Relaxed structures from a DFT study of interstitial Cl in amorphous In-Ga oxide (In:Ga = 2:1)

They can include metastable forms and reference structures, such as a clean host or a free molecule. Learned potentials proposed many of the starting structures, and made any amorphous part.

A periodic cell (ClGa24In48O108, charge -1), relaxed in r2SCAN:
181
Lattice="13.109 0 0 0 13.109 0 0 0 13.109" pbc="T T T"
O 6.332 1.037 0.041
In 0.171 11.233 0.031
In 4.275 0.664 0.113
In 10.937 1.306 0.246
In 7.744 6.607 0.31
O 8.495 12.1 0.471
O 11.12 3.766 0.723
O 1.107 4.966 0.728
O 2.015 9.854 0.652
O 3.76 11.873 0.677
O 7.348 4.242 0.809
O 0.033 1.766 0.905
Ga 10.628 9.124 0.859
In 7.244 10.295 0.921
O 9.001 1.843 0.982
O 4.606 3.536 0.994
O 11.421 7.447 1.125
O 11.903 10.299 1.507
In 9.248 3.831 1.664
In 0.576 6.972 1.678
O 5.165 9.409 1.655
In 7.454 0.541 1.82
In 12.976 3.689 1.799
In 2.966 4.675 1.791
In 4.903 7.311 1.837
Ga 2.513 11.22 1.848
O 9.227 9.866 1.876
In 10.207 11.831 1.873
O 0.911 12.053 1.87
O 6.339 11.854 2.054
Ga 5.994 3.896 2.161
O 9.196 5.941 2.218
O 2.742 6.925 2.166
O 6.964 7.331 2.236
O 11.331 0.394 2.281
In 0.325 0.747 2.669
Cl 3.485 0.783 2.735
O 12.456 5.602 2.828
Ga 10.834 6.592 2.786
O 1.737 3.41 2.94
O 4.698 5.283 2.907
O 6.411 2.15 3.032
O 0.666 8.58 3.019
O 12.124 2.665 3.424
O 8.829 13.061 3.37
O 7.059 4.676 3.521
Ga 7.794 6.338 3.505
O 3.178 10.595 3.459
In 5.419 10.765 3.505
O 9.517 3.211 3.643
O 10.652 8.313 3.555
In 12.449 9.993 3.648
Ga 9.415 9.749 3.829
In 10.403 1.359 3.918
In 2.417 8.108 3.984
O 10.702 11.098 3.964
O 7.671 10.349 4.135
O 0.99 1.069 4.56
In 5.005 1.308 4.576
In 11.814 4.29 4.624
O 10.531 5.874 4.616
O 0.522 11.512 4.649
Ga 1.885 2.808 4.695
In 7.726 3.104 4.662
Ga 4.334 5.626 4.704
O 4.278 7.468 4.688
O 5.893 12.586 4.861
Ga 2.257 11.064 5.053
O 2.962 4.501 5.194
O 7.631 7.076 5.175
In 8.029 12.328 5.196
O 1.444 6.844 5.33
O 5.29 9.908 5.421
In 10.678 7.629 5.633
O 11.427 0.825 5.679
O 3.324 2.007 5.72
O 0.54 3.775 5.742
O 8.69 1.347 5.795
O 12.253 9.022 5.799
O 2.351 9.374 5.819
O 9.451 9.354 5.775
Ga 13.099 13.015 5.759
O 6.067 2.515 5.877
In 7.331 9.182 5.928
O 3.179 12.199 6.088
O 7.974 4.436 6.35
Ga 1.48 5.321 6.349
O 5.259 5.334 6.259
O 10.935 3.548 6.37
In 4.306 8.484 6.631
Ga 6.92 6.018 6.667
In 11.057 10.493 6.814
In 5.147 11.706 6.771
In 0.815 8.195 6.862
O 7.184 11.196 6.88
O 9.615 11.984 6.913
In 4.196 3.582 7.005
Ga 10.057 0.676 7.065
O 0.754 0.996 7.199
O 12.562 11.855 7.171
In 12.498 2.594 7.265
O 9.658 6.928 7.261
O 6.32 7.911 7.288
In 9.745 4.823 7.39
O 0.022 6.289 7.382
In 2.833 0.639 7.49
In 7.468 2.456 7.508
O 2.661 5.001 7.773
O 4.911 0.388 7.871
O 2.949 7.878 8.126
O 4.517 10.187 8.159
O 8.539 0.754 8.366
O 11.202 1.287 8.47
O 5.77 3.217 8.492
O 0.684 9.436 8.527
O 3.128 2.444 8.562
O 6.986 5.857 8.622
O 10.651 9.389 8.587
In 8.188 11.684 8.659
O 8.806 3.506 8.77
O 0.138 3.737 8.795
Ga 10.288 7.545 8.891
In 13.039 12.976 8.916
In 2.583 10.024 8.951
O 2.06 12.142 8.969
Ga 2.921 6.27 9.057
Ga 6.901 7.726 9.133
O 10.622 5.521 9.202
O 7.474 9.643 9.311
In 12.77 5.707 9.354
Ga 1.631 2.944 9.485
In 5.42 1.24 9.739
Ga 5.898 4.609 9.738
In 9.542 1.915 9.94
O 8.718 7.46 9.94
O 6.523 12.29 9.886
O 1.07 1.256 10.023
O 4.394 5.716 10.05
In 12.294 9.633 9.961
O 11.814 7.575 10.093
In 5.596 10.348 10.103
O 11.903 11.708 10.107
O 1.504 6.367 10.23
In 8.912 5.259 10.443
O 5.626 8.112 10.428
O 7.394 1.609 10.694
O 9.066 11.298 10.682
Ga 2.629 12.419 10.749
O 3.51 10.691 10.786
O 5.215 3.071 11.003
O 4.071 0.38 11.095
In 8.704 9.258 11.105
O 1.724 3.71 11.184
O 7.038 4.895 11.173
Ga 10.607 12.126 11.306
O 9.63 3.497 11.384
O 9.713 0.595 11.521
O 12.424 5.218 11.537
O 0.544 9.861 11.512
Ga 4.591 6.885 11.594
O 12.001 2.126 11.671
In 7.573 12.788 11.741
Ga 11.337 3.805 11.971
Ga 1.363 5.522 11.963
O 1.345 12.6 12.043
In 0.923 1.593 12.109
In 3.655 3.629 12.127
In 11.412 7.038 12.121
O 3.451 8.311 12.057
O 10.678 9.153 12.094
In 7.045 2.987 12.226
O 6.172 10.787 12.18
O 9.507 6.137 12.324
Ga 1.691 8.699 12.327
O 3.223 5.634 12.506
O 0.608 7.266 12.695
O 7.986 8.663 12.918
In 4.268 10.098 12.869
O 2.742 1.998 13.044
O 11.413 12.275 12.954
O 5.653 6.691 13.082

A periodic cell (ClGa24In48O108, charge -1), relaxed in HSE06:
181
Lattice="13.109 0 0 0 13.109 0 0 0 13.109" pbc="T T T"
O 6.331 1.038 0.044
In 0.17 11.24 0.034
In 4.287 0.64 0.084
In 10.946 1.291 0.245
In 7.742 6.648 0.312
O 8.493 12.114 0.459
O 11.119 3.776 0.723
O 1.135 4.955 0.738
O 2.024 9.875 0.654
O 3.779 11.874 0.688
O 7.344 4.2 0.802
O 0.054 1.778 0.923
Ga 10.64 9.135 0.869
In 7.245 10.323 0.899
O 9.032 1.82 0.987
O 4.581 3.575 1.009
O 11.416 7.452 1.123
O 11.909 10.311 1.513
In 9.246 3.812 1.653
In 0.584 6.968 1.681
O 5.162 9.396 1.665
In 7.464 0.54 1.813
In 12.973 3.695 1.797
In 2.959 4.675 1.839
In 4.901 7.303 1.812
Ga 2.518 11.242 1.849
O 9.231 9.886 1.864
In 10.209 11.836 1.883
O 0.92 12.075 1.854
O 6.363 11.845 2.067
Ga 5.993 3.887 2.156
O 9.2 5.917 2.232
O 2.744 6.924 2.18
O 6.958 7.3 2.224
O 11.335 0.395 2.282
In 0.323 0.747 2.668
Cl 3.485 0.818 2.726
O 12.469 5.61 2.805
Ga 10.838 6.583 2.781
O 4.695 5.302 2.919
O 6.403 2.142 3.024
O 1.724 3.425 2.963
O 0.668 8.577 3.023
O 12.099 2.698 3.423
O 8.832 13.058 3.369
O 7.046 4.664 3.517
Ga 7.788 6.319 3.498
O 10.624 8.306 3.545
O 3.193 10.653 3.46
In 5.414 10.767 3.499
O 9.471 3.174 3.621
In 12.453 9.989 3.653
Ga 9.413 9.756 3.822
In 10.401 1.365 3.908
In 2.392 8.064 4.008
O 10.71 11.084 3.951
O 7.677 10.357 4.146
O 0.966 1.077 4.555
In 5.006 1.31 4.562
In 11.861 4.304 4.642
O 10.588 5.879 4.611
O 0.521 11.509 4.649
Ga 1.883 2.804 4.707
In 7.712 3.101 4.661
Ga 4.34 5.621 4.716
O 4.242 7.456 4.736
O 5.878 12.59 4.86
Ga 2.258 11.062 5.048
O 2.965 4.502 5.204
O 7.633 7.069 5.163
In 8.009 12.341 5.19
O 1.399 6.832 5.338
O 5.292 9.911 5.413
In 10.656 7.637 5.616
O 11.404 0.808 5.662
O 3.333 2.004 5.713
O 8.68 1.331 5.798
O 0.553 3.774 5.763
O 12.235 9.016 5.804
O 2.337 9.365 5.8
O 9.442 9.355 5.775
Ga 13.079 13.013 5.755
O 6.078 2.492 5.873
In 7.326 9.197 5.922
O 3.164 12.181 6.116
O 5.282 5.298 6.245
O 7.987 4.432 6.342
O 10.968 3.574 6.38
Ga 1.488 5.323 6.373
In 4.31 8.502 6.634
Ga 6.925 6.015 6.654
In 11.045 10.487 6.825
In 5.141 11.715 6.767
In 0.802 8.2 6.862
O 7.175 11.216 6.874
O 9.607 11.972 6.943
In 4.186 3.577 7.008
Ga 10.046 0.664 7.059
O 0.739 0.99 7.195
O 12.541 11.856 7.166
In 12.496 2.594 7.288
O 9.698 6.91 7.255
O 6.327 7.927 7.273
In 9.748 4.815 7.395
O 0.066 6.298 7.426
In 2.823 0.638 7.488
In 7.463 2.461 7.501
O 2.692 5.019 7.768
O 4.89 0.374 7.896
O 2.967 7.891 8.126
O 4.526 10.2 8.157
O 8.521 0.761 8.364
O 11.189 1.289 8.456
O 3.088 2.447 8.536
O 5.761 3.209 8.489
O 0.71 9.434 8.53
O 6.975 5.873 8.602
O 10.687 9.368 8.582
In 8.171 11.693 8.657
O 8.799 3.505 8.753
O 0.138 3.741 8.804
Ga 10.296 7.537 8.892
In 2.6 10.037 8.933
In 13.038 12.965 8.907
O 2.051 12.143 8.971
Ga 2.923 6.283 9.055
Ga 6.897 7.738 9.122
O 10.619 5.526 9.207
O 7.471 9.653 9.318
In 12.77 5.707 9.373
Ga 1.617 2.93 9.504
In 5.423 1.231 9.745
Ga 5.897 4.62 9.711
In 9.523 1.923 9.925
O 8.718 7.469 9.928
O 6.538 12.29 9.91
O 1.041 1.25 10.032
O 4.409 5.737 10.034
In 12.319 9.621 9.953
O 11.811 7.573 10.112
In 5.598 10.351 10.117
O 11.92 11.693 10.104
O 1.507 6.352 10.229
O 5.625 8.123 10.417
In 8.926 5.264 10.458
O 7.384 1.617 10.705
O 9.078 11.29 10.675
Ga 2.63 12.403 10.745
O 3.506 10.68 10.773
O 5.184 3.069 11.005
O 4.074 0.361 11.079
O 7.051 4.86 11.135
In 8.71 9.258 11.098
O 1.722 3.7 11.197
O 9.681 3.507 11.341
Ga 10.618 12.124 11.288
O 9.725 0.594 11.485
O 0.515 9.844 11.544
O 12.423 5.229 11.554
Ga 4.589 6.896 11.584
O 12.024 2.115 11.713
In 7.606 12.809 11.733
Ga 11.364 3.794 11.977
Ga 1.375 5.527 11.969
O 1.354 12.591 12.044
In 0.938 1.575 12.126
In 3.643 3.636 12.147
In 11.398 7.038 12.13
O 3.455 8.321 12.076
O 10.658 9.135 12.11
In 6.988 2.991 12.215
O 6.142 10.784 12.187
O 9.48 6.16 12.327
Ga 1.692 8.706 12.347
O 3.232 5.642 12.476
O 0.628 7.263 12.716
O 7.96 8.69 12.903
In 4.267 10.096 12.885
O 11.41 12.274 12.944
O 2.769 1.975 13.022
O 5.662 6.692 13.066

A periodic cell (Ga24In48O108), relaxed in r2SCAN:
180
Lattice="13.109 0 0 0 13.109 0 0 0 13.109" pbc="T T T"
In 4.081 10.219 0.043
O 6.342 0.972 0.076
O 2.634 2.315 0.154
In 0.349 11.233 0.217
In 10.809 1.338 0.295
In 7.729 6.531 0.259
In 4.306 1.04 0.49
O 8.518 12.101 0.474
O 12.862 1.911 0.589
O 2.013 9.886 0.576
O 10.932 3.764 0.747
O 1.153 4.924 0.719
O 3.698 12.158 0.655
O 4.803 3.275 0.794
O 7.377 4.303 0.777
O 8.864 1.9 0.897
Ga 10.719 9.149 0.886
In 7.233 10.159 0.972
O 11.475 7.451 1.082
In 2.943 4.111 1.608
In 0.683 6.969 1.618
O 12.011 10.284 1.591
In 12.84 3.791 1.667
O 5.137 9.369 1.739
In 7.468 0.451 1.827
In 9.128 3.822 1.831
In 4.825 7.238 1.751
O 9.267 9.843 1.866
In 10.271 11.807 1.887
O 1.061 12.416 1.9
Ga 6.003 3.844 2.095
O 2.78 6.917 2.125
O 6.369 11.759 2.079
O 9.191 5.98 2.196
O 6.886 7.275 2.186
O 11.263 0.476 2.275
Ga 2.845 12.318 2.278
In 0.228 1.033 2.604
O 3.73 0.825 2.667
Ga 10.856 6.614 2.746
O 4.547 4.957 2.788
O 12.479 5.611 2.763
O 1.599 3.056 2.851
O 6.42 2.112 2.973
O 0.668 8.474 3.053
O 12.029 2.727 3.308
O 8.813 13.025 3.405
O 7.035 4.667 3.468
Ga 7.753 6.35 3.474
O 10.691 8.311 3.548
In 5.44 10.689 3.554
O 3.314 11.107 3.595
O 9.416 3.141 3.721
In 12.485 9.906 3.715
Ga 9.444 9.741 3.839
In 10.35 1.334 3.982
In 2.4 7.863 3.981
O 10.736 11.077 3.969
O 7.685 10.302 4.16
In 4.897 1.193 4.358
O 0.92 0.978 4.548
In 11.911 4.333 4.595
Ga 4.327 5.422 4.61
O 10.563 5.858 4.558
O 4.308 7.267 4.624
Ga 1.875 2.654 4.693
In 7.589 3.06 4.659
O 0.529 11.405 4.72
O 5.816 12.511 4.915
O 2.975 4.279 5.137
Ga 2.259 10.961 5.109
O 7.615 7.027 5.163
In 7.976 12.28 5.228
O 1.39 6.648 5.304
O 5.298 9.786 5.457
In 10.722 7.582 5.628
O 11.411 0.791 5.687
O 3.278 1.774 5.702
O 0.536 3.674 5.696
O 2.392 9.2 5.667
O 8.634 1.306 5.829
O 5.952 2.381 5.804
O 9.473 9.295 5.768
Ga 13.079 12.932 5.766
O 12.285 8.961 5.855
In 7.356 9.118 5.944
O 5.244 5.221 6.209
O 10.933 3.542 6.266
O 7.924 4.369 6.335
Ga 1.445 5.19 6.395
Ga 6.886 5.95 6.644
In 4.322 8.32 6.595
O 2.965 11.776 6.585
In 11.031 10.458 6.818
In 5.126 11.605 6.822
In 0.893 8.089 6.869
O 7.158 11.116 6.93
O 9.559 11.929 6.878
In 4.191 3.421 6.951
Ga 10.001 0.599 7.059
O 0.717 0.947 7.225
In 12.426 2.512 7.189
O 9.66 6.877 7.235
O 12.512 11.833 7.214
In 9.732 4.763 7.318
O 6.364 7.824 7.311
O 0.018 6.231 7.392
In 2.796 0.572 7.523
In 7.408 2.357 7.463
O 2.661 4.813 7.749
O 4.88 0.302 7.91
O 2.917 7.652 7.954
O 4.542 10.039 8.219
O 8.455 0.671 8.38
O 11.117 1.274 8.413
O 5.744 3.136 8.458
O 0.804 9.464 8.458
O 3.067 2.331 8.635
O 0.11 3.741 8.638
O 7.035 5.777 8.64
O 10.632 9.367 8.599
O 8.78 3.429 8.719
In 2.581 10.381 8.739
In 8.077 11.678 8.739
Ga 10.295 7.518 8.862
Ga 2.923 6.135 8.996
In 12.936 13.002 8.969
Ga 6.94 7.686 9.142
O 10.592 5.477 9.166
O 1.995 12.364 9.185
Ga 1.519 2.903 9.418
In 12.732 5.632 9.359
O 7.463 9.655 9.431
Ga 5.922 4.521 9.728
In 5.364 1.121 9.798
In 9.506 1.843 9.913
O 8.734 7.454 9.94
In 12.377 9.65 9.86
O 4.38 5.579 10.043
O 11.871 7.567 10.001
O 6.334 12.2 9.963
O 0.552 1.471 10.135
O 11.83 11.649 10.066
In 8.798 5.214 10.23
O 1.506 6.241 10.185
In 5.487 10.173 10.237
O 5.618 7.997 10.389
O 7.583 1.372 10.844
O 3.467 10.723 10.812
O 9.026 11.476 10.794
O 5.396 2.959 10.966
Ga 2.713 12.42 10.963
O 1.745 3.651 11.12
In 8.769 9.305 11.111
O 7.051 4.857 11.195
O 3.906 0.664 11.277
O 10.611 0.895 11.369
O 9.525 3.455 11.361
Ga 10.684 12.155 11.383
O 0.436 9.821 11.548
O 12.366 5.178 11.584
Ga 4.568 6.853 11.576
In 3.737 3.601 11.868
Ga 1.404 5.473 11.942
In 7.286 12.577 11.87
In 1.056 1.612 12.123
In 11.619 7.216 12.054
O 3.511 8.319 12.085
O 10.679 9.178 12.114
O 1.274 12.649 12.06
Ga 10.76 4.48 12.193
O 9.7 6.053 12.226
In 7.239 2.879 12.266
Ga 1.735 8.745 12.251
O 6.07 10.709 12.3
O 3.258 5.529 12.47
O 0.693 7.232 12.627
O 7.992 8.577 12.877
O 5.647 6.611 13.041
O 11.405 12.195 13.072
